Relaxed surfaces of GeInS (P-3m1)

Miller indices refer to the conventional cell with roughly a = 3.9 Å, c = 11.3 Å. A slab's termination, or an adsorbate's site, needn't be the most stable one. Unless it was free, the lattice is the bulk crystal's, which may come from another functional.

A (0001) slab (2 Ge, 2 In and 2 S atoms), relaxed in r2SCAN+rVV10:
6
Lattice="3.9243 0 0 -1.9621 3.3985 0 0 0 22.6906" pbc="T T F"
S 0 2.266 7.164
In 1.962 1.133 8.294
Ge 1.962 1.133 10.919
Ge 0 2.266 11.772
In 0 2.266 14.396
S 1.962 1.133 15.527
